Relaxed surfaces of SbNaI4 (P2/c)

Miller indices refer to the conventional cell with roughly a = 6.9 Å, b = 8.7 Å, c = 7.5 Å, beta = 90.3°. A slab's termination, or an adsorbate's site, needn't be the most stable one. Unless it was free, the lattice is the bulk crystal's, which may come from another functional.

A (100) slab (16 I, 4 Na and 4 Sb atoms), relaxed in r2SCAN+rVV10:
24
Lattice="7.5549 0 0 0 8.866 0 0 0 25.3859" pbc="T T F"
I 7.005 1.062 7.397
I 3.049 3.196 7.396
I 6.827 5.67 7.396
I 3.227 7.804 7.397
Sb 1.895 1.205 9.196
Na 5.666 3.337 9.168
Na 1.889 5.529 9.168
Sb 5.673 7.661 9.196
I 4.361 1.085 10.98
I 0.711 3.218 10.962
I 4.489 5.648 10.962
I 0.584 7.781 10.98
I 7.062 1.085 14.406
I 3.157 3.218 14.424
I 6.934 5.648 14.424
I 3.284 7.781 14.406
Sb 1.973 1.205 16.189
Na 5.756 3.337 16.218
Na 1.979 5.529 16.218
Sb 5.75 7.661 16.189
I 4.418 1.062 17.989
I 0.819 3.196 17.99
I 4.596 5.67 17.99
I 0.64 7.804 17.989

A (110) slab (16 I, 4 Na and 4 Sb atoms), relaxed in r2SCAN+rVV10:
24
Lattice="7.5549 0 0 -0.0905 11.295 0 0 0 27.0961" pbc="T T F"
I 6.816 9.724 7.405
I 3.287 0.282 8.658
Na 1.842 8.778 8.798
I 7.016 1.937 10.017
Sb 5.608 10.259 9.977
I 4.398 7.634 10.082
I 3.047 3.651 11.375
Sb 1.915 0.956 11.506
I 0.503 9.32 11.539
Na 5.666 2.608 12.825
I 4.276 11.032 12.829
I 6.814 5.542 12.971
I 0.741 1.417 14.125
Na 1.889 4.351 14.271
I 3.189 7.223 14.267
Sb 5.64 6.004 15.59
I 6.961 8.934 15.557
I 4.508 3.308 15.721
I 3.066 10.62 17.014
I 0.539 5.023 17.079
Sb 1.856 7.995 17.119
Na 5.622 9.476 18.298
I 4.268 6.677 18.438
I 0.649 8.531 19.692

A (11-1) slab (24 I, 6 Na and 6 Sb atoms), relaxed in r2SCAN+rVV10:
36
Lattice="10.3645 0 0 5.5728 10.2287 0 0 0 28.3159" pbc="T T F"
I 14.268 7.862 7.384
Na 4.001 4.879 8.186
I 11.3 4.505 8.365
I 4.268 1.822 8.668
Sb 1.439 1.691 9.223
I 8.621 1.385 9.428
I 7.184 8.915 9.94
Sb 14.545 8.615 10.156
I 11.493 8.557 10.578
I 4.511 5.788 11.062
Na 11.738 5.527 11.325
I 8.638 5.355 11.843
I 1.659 2.365 11.935
Na 8.826 2.289 12.437
I 5.745 1.96 12.899
I 14.743 9.484 13.264
Sb 11.746 9.374 13.63
I 8.709 9.066 13.932
I 12.02 6.304 14.384
Sb 8.983 5.996 14.686
I 5.986 5.885 15.052
I 9.411 3.181 15.417
Na 6.33 2.852 15.879
I 3.133 2.776 16.381
I 12.091 10.015 16.473
Na 8.991 9.843 16.991
I 5.854 9.582 17.254
I 9.236 6.813 17.738
Sb 6.185 6.754 18.16
I 13.545 6.455 18.376
I 6.535 3.756 18.888
Sb 3.353 3.45 19.093
I 10.889 3.319 19.648
I 3.856 0.636 19.951
Na 0.79 0.262 20.13
I 6.461 7.508 20.931

A (111) slab (24 I, 6 Na and 6 Sb atoms), relaxed in r2SCAN+rVV10:
36
Lattice="10.2318 0 0 -5.5115 10.2618 0 0 0 30.0615" pbc="T T F"
I 5.367 4.347 7.478
I 8.285 1.361 8.571
Na 3.443 6.24 9.025
I 5.447 8.498 9.59
Sb 6.133 3.106 9.979
I 1.25 8.001 10.304
I -2.103 4.981 10.599
Sb 3.275 9.95 11.036
I 4.026 4.524 11.528
I 0.811 1.818 11.91
Na 6.053 6.827 12.224
I 6.705 1.378 12.591
I -1.952 8.911 13.028
Na -1.39 3.499 13.438
I 3.889 8.526 13.699
I 0.672 5.792 14.026
Sb 1.369 0.389 14.528
I 6.761 5.309 14.911
I 3.47 2.351 15.151
Sb -1.369 7.271 15.533
I -0.672 1.868 16.036
I 0.831 9.396 16.363
Na 1.39 4.161 16.624
I -3.559 9.011 17.033
I 3.527 6.282 17.47
Na 4.179 0.833 17.838
I -0.811 5.842 18.151
I 6.206 3.136 18.533
Sb 1.446 7.972 19.026
I 2.103 2.679 19.463
I 3.47 9.921 19.758
Sb 4.099 4.554 20.083
I -0.727 9.424 20.471
Na 6.789 1.42 21.037
I 1.947 6.299 21.49
I 4.865 3.313 22.584
